Relaxed structures: P6/mmm ThIr5(10-10) on Pm-3m NiAl(110)

4 cells of ThIr5(10-10) on 8 of NiAl(110), with [1-21-3] along [1-12]; the film is strained by +3.0% and −2.0% in the plane and −0.2% along its normal. The learned potential PET-MAD placed the film on the substrate, for up to three pairs of terminations. DFT then relaxed up to 6 Å on each side of the interface, with the rest of the substrate held and the rest of the film rigid, and the same atoms of each slab alone.

The interface (48 Al, 60 Ir, 48 Ni and 12 Th atoms), relaxed in r2SCAN+rVV10:
168
Lattice="5.7145 4.0408 0 -5.7145 12.1223 0 0 0 38.4" pbc="T T F"
Al -1.429 4.044 7.323
Al 1.428 4.044 7.323
Al 4.285 4.044 7.323
Al -1.429 8.085 7.323
Al 1.428 8.085 7.323
Al -4.286 12.126 7.323
Al -1.429 12.126 7.323
Al 1.428 12.126 7.323
Ni 0 2.023 7.461
Ni 2.857 2.023 7.461
Ni -2.857 6.063 7.461
Ni 0 6.063 7.461
Ni 2.857 6.063 7.461
Ni -2.857 10.104 7.461
Ni 0 10.104 7.461
Ni 0 14.145 7.461
Al 1.428 2.02 9.384
Ni -0.001 4.04 9.438
Ni 2.856 4.04 9.438
Ni 5.714 4.04 9.438
Al -1.43 6.061 9.384
Al 1.428 6.061 9.384
Al 4.285 6.061 9.384
Ni -2.858 8.081 9.438
Ni -0.001 8.081 9.438
Ni 2.856 8.081 9.438
Al -4.287 10.102 9.384
Al -1.43 10.102 9.384
Al 1.428 10.102 9.384
Ni -2.858 12.122 9.438
Ni -0.001 12.122 9.438
Al -1.43 14.143 9.384
Ni 0 2.02 11.407
Ni 2.857 2.02 11.407
Al -1.429 4.041 11.415
Al 1.428 4.041 11.415
Al 4.285 4.041 11.415
Ni -2.857 6.061 11.407
Ni 0 6.061 11.407
Ni 2.857 6.061 11.407
Al -1.429 8.082 11.415
Al 1.428 8.082 11.415
Ni -2.857 10.102 11.407
Ni 0 10.102 11.407
Al -4.286 12.122 11.415
Al -1.429 12.122 11.415
Al 1.428 12.122 11.415
Ni 0 14.143 11.407
Ni 5.707 4.038 13.347
Ni 2.883 4.056 13.405
Al -1.424 6.061 13.437
Al 1.463 6.072 13.437
Al 4.321 6.09 13.448
Ni 0.01 8.071 13.427
Ni -2.858 12.113 13.394
Ni -0.038 12.091 13.45
Al 1.447 2.041 13.452
Ni 0.032 4.053 13.471
Ni -2.906 8.074 13.468
Ni 2.876 8.1 13.47
Al -4.329 10.072 13.458
Al -1.459 10.078 13.456
Al 1.401 10.093 13.454
Al -1.422 14.133 13.474
Al -4.327 12.133 15.302
Al 4.334 4.076 15.384
Al -1.41 8.046 15.402
Ni 2.891 2.059 15.527
Al -1.354 4.082 15.498
Al 1.472 4.082 15.46
Ni 0.067 6.08 15.454
Ni 2.941 6.127 15.484
Al 1.439 8.094 15.466
Ni -2.964 9.985 15.484
Ni -0.082 10.061 15.546
Ni 2.835 10.087 15.462
Al -1.52 12.086 15.458
Al 1.287 12.062 15.515
Ni 0.063 2.088 15.551
Ni -0.036 14.106 15.647
Ni -3.164 11.732 17.237
Ni 0.095 0.136 17.267
Ni 2.953 4.119 17.297
Ni -2.815 7.943 17.253
Al -1.372 6.058 17.423
Ni 0 8.059 17.449
Ni 2.905 8.159 17.409
Al 1.591 6.131 17.495
Al 1.36 10.001 17.523
Al 1.564 2.12 17.603
Ni 0.153 4.159 17.594
Al 4.373 6.278 17.607
Al -1.543 9.942 17.588
Ni -0.466 12.084 17.578
Al -4.368 9.724 17.807
Al -1.324 14.431 17.794
Ir -2.602 12.863 19.211
Ir 1.439 11.546 19.327
Ir 4.476 4.678 19.392
Ir 0.088 6.34 19.43
Ir -1.729 8.248 19.513
Ir 1.877 4.431 19.612
Ir -2.503 5.62 19.595
Ir -4.739 11.507 19.572
Ir 2.758 6.943 19.732
Ir -1.07 10.813 19.888
Ir -0.271 13.316 19.929
Ir 0.96 1.919 20.03
Ir 0.801 8.82 20.014
Ir -0.616 3.964 20.272
Ir 3.497 2.768 20.81
Ir -3.426 9.704 20.8
Ir 2.886 8.462 21.955
Ir -1.149 9.355 21.995
Ir 0.108 14.669 22.04
Ir 1.321 3.483 22.067
Th 4.236 5.579 22.204
Th 0.021 6.428 22.224
Th 1.388 11.264 22.21
Th -2.831 12.38 22.225
Ir 3.621 2.911 23.429
Ir -3.453 9.877 23.417
Ir -0.691 3.911 23.637
Ir 0.799 8.884 23.654
Ir 1.142 2.129 24.374
Ir 1.853 4.655 24.365
Ir -2.433 5.665 24.365
Ir 2.57 7.18 24.374
Ir -1.716 8.191 24.374
Ir -1.004 10.716 24.365
Ir -5.29 11.727 24.365
Ir -0.287 13.241 24.374
Ir 4.355 5.407 25.139
Ir 0.069 6.417 25.139
Ir 1.498 11.468 25.139
Ir -2.788 12.479 25.139
Th 3.586 2.828 26.593
Th -0.7 3.838 26.593
Th 0.728 8.889 26.593
Th -3.557 9.899 26.593
Ir 0.787 0.905 26.67
Ir 2.216 5.956 26.67
Ir -2.07 6.966 26.67
Ir -0.641 12.017 26.67
Ir 4.325 5.304 28.084
Ir 0.039 6.314 28.084
Ir 1.468 11.365 28.084
Ir -2.818 12.376 28.084
Ir 1.755 4.344 28.699
Ir 3.184 9.395 28.699
Ir -1.102 10.405 28.699
Ir 0.327 15.456 28.699
Ir 1.059 1.831 29.162
Ir 2.487 6.882 29.162
Ir -1.799 7.892 29.162
Ir -0.37 12.943 29.162
Ir 3.576 2.682 29.748
Ir -0.71 3.692 29.748
Ir 0.719 8.743 29.748
Ir -3.567 9.753 29.748
Th 4.298 5.168 30.924
Th 0.012 6.178 30.924
Th 1.441 11.229 30.924
Th -2.845 12.239 30.924
Ir 1.521 3.531 31.156
Ir 2.95 8.582 31.156
Ir -1.336 9.592 31.156
Ir 0.093 14.643 31.156

The strained slab of P6/mmm ThIr5(10-10) alone (60 Ir and 12 Th atoms), relaxed in r2SCAN+rVV10:
72
Lattice="5.7145 4.0408 0 -5.7145 12.1223 0 0 0 25.6" pbc="T T F"
Ir 3.559 5.558 6.898
Ir -0.727 6.568 6.898
Ir 0.702 11.619 6.898
Ir -3.584 12.629 6.898
Ir 2.904 3.024 7.268
Ir -1.382 4.035 7.268
Ir 0.047 9.085 7.268
Ir -4.239 10.096 7.268
Ir 5.417 3.857 7.538
Ir 1.131 4.867 7.538
Ir 2.56 9.918 7.538
Ir -1.726 10.928 7.538
Ir 0.428 2.3 7.562
Ir 1.857 7.351 7.562
Ir -2.429 8.361 7.562
Ir -1.001 13.412 7.562
Ir 1.572 3.418 9.613
Ir 3 8.469 9.613
Ir -1.285 9.48 9.613
Ir 0.143 14.53 9.613
Th 4.118 5.491 9.694
Th -0.168 6.501 9.694
Th 1.261 11.552 9.694
Th -3.025 12.562 9.694
Ir 3.672 2.892 11.074
Ir -0.614 3.902 11.074
Ir 0.815 8.953 11.074
Ir -3.471 9.963 11.074
Ir 1.14 2.147 11.911
Ir 1.851 4.673 11.902
Ir -2.434 5.683 11.902
Ir 2.568 7.198 11.911
Ir -1.718 8.208 11.911
Ir -1.006 10.734 11.902
Ir -5.292 11.744 11.902
Ir -0.289 13.259 11.911
Ir 4.353 5.425 12.676
Ir 0.067 6.435 12.676
Ir 1.496 11.486 12.676
Ir -2.79 12.496 12.676
Th 3.584 2.845 14.13
Th -0.702 3.855 14.13
Th 0.727 8.906 14.13
Th -3.559 9.916 14.13
Ir 0.785 0.923 14.207
Ir 2.214 5.974 14.207
Ir -2.072 6.984 14.207
Ir -0.643 12.035 14.207
Ir 4.323 5.322 15.621
Ir 0.037 6.332 15.621
Ir 1.466 11.383 15.621
Ir -2.82 12.393 15.621
Ir 1.753 4.362 16.236
Ir -2.532 5.372 16.236
Ir -1.104 10.423 16.236
Ir -5.39 11.433 16.236
Ir 1.057 1.849 16.699
Ir 2.485 6.9 16.699
Ir -1.801 7.91 16.699
Ir -0.372 12.961 16.699
Ir 3.574 2.7 17.285
Ir -0.712 3.71 17.285
Ir 0.717 8.761 17.285
Ir -3.569 9.771 17.285
Th 4.296 5.186 18.461
Th 0.01 6.196 18.461
Th 1.439 11.247 18.461
Th -2.847 12.257 18.461
Ir 1.519 3.548 18.693
Ir 2.948 8.599 18.693
Ir -1.338 9.609 18.693
Ir 0.091 14.66 18.693

The interface (48 Al, 60 Ir, 48 Ni and 12 Th atoms), relaxed in r2SCAN+rVV10:
168
Lattice="5.7145 4.0408 0 -5.7145 12.1223 0 0 0 38.4" pbc="T T F"
Al -1.429 4.044 7.145
Al 1.428 4.044 7.145
Al 4.285 4.044 7.145
Al -1.429 8.085 7.145
Al 1.428 8.085 7.145
Al -4.286 12.126 7.145
Al -1.429 12.126 7.145
Al 1.428 12.126 7.145
Ni 0 2.023 7.283
Ni 2.857 2.023 7.283
Ni -2.857 6.063 7.283
Ni 0 6.063 7.283
Ni 2.857 6.063 7.283
Ni -2.857 10.104 7.283
Ni 0 10.104 7.283
Ni 0 14.145 7.283
Al 1.428 2.02 9.206
Al -1.43 6.061 9.206
Al 1.428 6.061 9.206
Al 4.285 6.061 9.206
Al -4.287 10.102 9.206
Al -1.43 10.102 9.206
Al 1.428 10.102 9.206
Al -1.43 14.143 9.206
Ni -0.001 4.04 9.26
Ni 2.856 4.04 9.26
Ni 5.714 4.04 9.26
Ni -2.858 8.081 9.26
Ni -0.001 8.081 9.26
Ni 2.856 8.081 9.26
Ni -2.858 12.122 9.26
Ni -0.001 12.122 9.26
Ni 0 2.02 11.229
Ni 2.857 2.02 11.229
Al -1.429 4.041 11.237
Al 1.428 4.041 11.237
Al 4.285 4.041 11.237
Ni -2.857 6.061 11.229
Ni 0 6.061 11.229
Ni 2.857 6.061 11.229
Al -1.429 8.082 11.237
Al 1.428 8.082 11.237
Ni -2.857 10.102 11.229
Ni 0 10.102 11.229
Al -4.286 12.122 11.237
Al -1.429 12.122 11.237
Al 1.428 12.122 11.237
Ni 0 14.143 11.229
Al -4.243 10.114 13.232
Al 1.436 10.103 13.249
Ni 0.015 12.142 13.23
Al 1.395 2.014 13.258
Ni -0.014 4.025 13.265
Ni 2.839 4.028 13.291
Ni 5.688 4.028 13.322
Al 4.261 6.049 13.279
Al -1.419 6.061 13.269
Al 1.425 6.054 13.272
Ni -2.828 8.085 13.281
Ni 0.014 8.079 13.281
Ni 2.843 8.086 13.276
Al -1.418 10.111 13.27
Ni -2.853 12.149 13.262
Al -1.442 14.152 13.271
Al -1.368 12.118 15.242
Al 1.437 12.128 15.243
Ni 0.097 14.118 15.191
Ni -0.06 2.012 15.329
Ni 2.757 2.008 15.269
Al -1.458 4.044 15.275
Al 1.382 4.025 15.323
Ni 0.022 6.053 15.303
Ni 2.821 6.053 15.321
Al -1.37 8.105 15.3
Ni -2.829 10.132 15.342
Ni 0.042 10.105 15.273
Ni 2.841 10.13 15.27
Al -4.279 12.102 15.278
Al 4.264 4.044 15.377
Al 1.427 8.078 15.355
Al -1.382 14.158 17.036
Ni -2.871 8.233 17.141
Ni -2.656 12.13 17.221
Ni 2.661 3.736 17.335
Ni -0.135 3.865 17.281
Al -1.47 6.128 17.252
Ni 2.879 8.078 17.27
Ni 0.121 12.268 17.269
Al 1.326 1.62 17.397
Al 4.059 5.95 17.429
Ni 0.05 8.082 17.367
Al -1.262 10.192 17.39
Al -4.36 10.359 17.449
Al 1.289 5.835 17.547
Al 1.504 10.173 17.453
Ni 5.137 3.963 18.264
Ir 2.987 4.875 19.514
Ir 0.131 10.666 19.479
Ir -4.046 11.904 19.458
Ir -1.101 5.655 19.563
Th -2.662 8.677 19.832
Th 1.739 7.828 19.923
Th -1.348 13.629 19.946
Th 0.211 2.868 19.991
Ir 5.173 4.233 20.866
Ir 2.378 10.286 21.085
Ir -2.007 11.159 21.143
Ir 0.985 5.337 21.206
Ir -4.528 10.548 21.782
Ir 0.519 12.023 21.818
Ir 2.75 3.474 21.876
Ir 3.481 5.952 21.949
Ir -0.917 7.006 21.861
Ir -0.077 9.51 21.89
Ir -3.774 13.029 21.886
Ir -1.538 4.49 21.951
Ir -2.657 8.824 22.69
Ir 0.229 2.697 22.813
Ir 1.639 7.707 22.801
Ir -1.238 13.778 22.771
Ir 0.931 13.307 24.143
Ir 2.368 2.204 24.173
Th 5.211 4.188 24.202
Ir 3.789 7.264 24.203
Ir -0.53 8.243 24.173
Th 2.344 10.303 24.206
Th -1.942 11.277 24.246
Th 0.919 5.221 24.27
Ir 0.211 2.701 25.718
Ir 1.64 7.752 25.718
Ir -2.646 8.762 25.718
Ir -1.218 13.813 25.718
Ir 2.708 3.461 26.48
Ir -1.578 4.471 26.48
Ir 3.425 5.986 26.489
Ir -0.861 6.996 26.489
Ir -0.149 9.522 26.48
Ir -4.435 10.532 26.48
Ir 0.567 12.047 26.489
Ir -3.718 13.057 26.489
Ir 5.209 4.209 27.277
Ir 0.923 5.22 27.277
Ir 2.352 10.27 27.277
Ir -1.934 11.281 27.277
Th 0.188 2.694 28.62
Th 1.617 7.745 28.62
Th -2.669 8.755 28.62
Th -1.241 13.806 28.62
Ir 3.06 4.72 28.789
Ir -1.226 5.73 28.789
Ir 0.203 10.781 28.789
Ir -4.083 11.791 28.789
Ir 5.215 4.202 30.748
Ir 0.929 5.212 30.748
Ir 2.358 10.263 30.748
Ir -1.928 11.273 30.748
Ir 2.697 3.388 30.95
Ir -1.588 4.398 30.95
Ir -0.16 9.449 30.95
Ir -4.446 10.459 30.95
Ir 3.451 6.032 30.951
Ir -0.834 7.042 30.951
Ir 0.594 12.093 30.951
Ir -3.692 13.103 30.951
Ir 0.216 2.688 31.407
Ir 1.645 7.739 31.407
Ir -2.641 8.749 31.407
Ir -1.212 13.8 31.407

The strained slab of P6/mmm ThIr5(10-10) alone (60 Ir and 12 Th atoms), relaxed in r2SCAN+rVV10:
72
Lattice="5.7145 4.0408 0 -5.7145 12.1223 0 0 0 25.6" pbc="T T F"
Ir 3.009 4.677 6.857
Ir -1.176 5.737 6.857
Ir 0.156 10.751 6.858
Ir -4.031 11.799 6.856
Th 0.255 2.592 7.161
Th 1.6 7.607 7.172
Th -2.615 8.652 7.16
Th -1.26 13.667 7.171
Ir 5.181 4.114 8.248
Ir 2.324 10.175 8.252
Ir 0.889 5.106 8.352
Ir -1.969 11.164 8.352
Ir 2.717 3.395 9.138
Ir -1.61 4.413 9.12
Ir -0.14 9.456 9.136
Ir -4.468 10.475 9.119
Ir 3.43 5.872 9.176
Ir -0.887 6.889 9.195
Ir 0.572 11.933 9.181
Ir -3.744 12.95 9.195
Ir 0.202 2.644 9.94
Ir 1.622 7.65 9.947
Ir -2.655 8.706 9.939
Ir -1.236 13.712 9.947
Ir 2.345 2.134 11.419
Ir 3.774 7.176 11.41
Ir -0.512 8.195 11.418
Ir 0.917 13.239 11.411
Th 5.195 4.15 11.517
Th 0.908 5.171 11.549
Th 2.338 10.211 11.518
Th -1.95 11.232 11.55
Ir 0.208 2.655 12.975
Ir 1.636 7.706 12.975
Ir -2.65 8.716 12.975
Ir -1.221 13.767 12.975
Ir 2.704 3.415 13.737
Ir -1.581 4.425 13.737
Ir 3.421 5.94 13.746
Ir -0.865 6.95 13.746
Ir -0.153 9.476 13.737
Ir -4.439 10.486 13.737
Ir 0.564 12.001 13.746
Ir -3.722 13.011 13.746
Ir 5.206 4.163 14.534
Ir 0.92 5.173 14.534
Ir 2.348 10.224 14.534
Ir -1.938 11.235 14.534
Th 0.184 2.648 15.877
Th 1.613 7.699 15.877
Th -2.673 8.709 15.877
Th -1.244 13.76 15.877
Ir 3.056 4.674 16.046
Ir -1.23 5.684 16.046
Ir 0.199 10.735 16.046
Ir -4.087 11.745 16.046
Ir 5.212 4.156 18.005
Ir 0.926 5.166 18.005
Ir 2.354 10.217 18.005
Ir -1.932 11.227 18.005
Ir 2.694 3.342 18.207
Ir -1.592 4.352 18.207
Ir 3.448 5.986 18.208
Ir -0.838 6.996 18.208
Ir -0.163 9.403 18.207
Ir -4.449 10.413 18.207
Ir 0.591 12.047 18.208
Ir -3.695 13.057 18.208
Ir 0.213 2.642 18.664
Ir 1.641 7.692 18.664
Ir -2.644 8.703 18.664
Ir -1.216 13.754 18.664
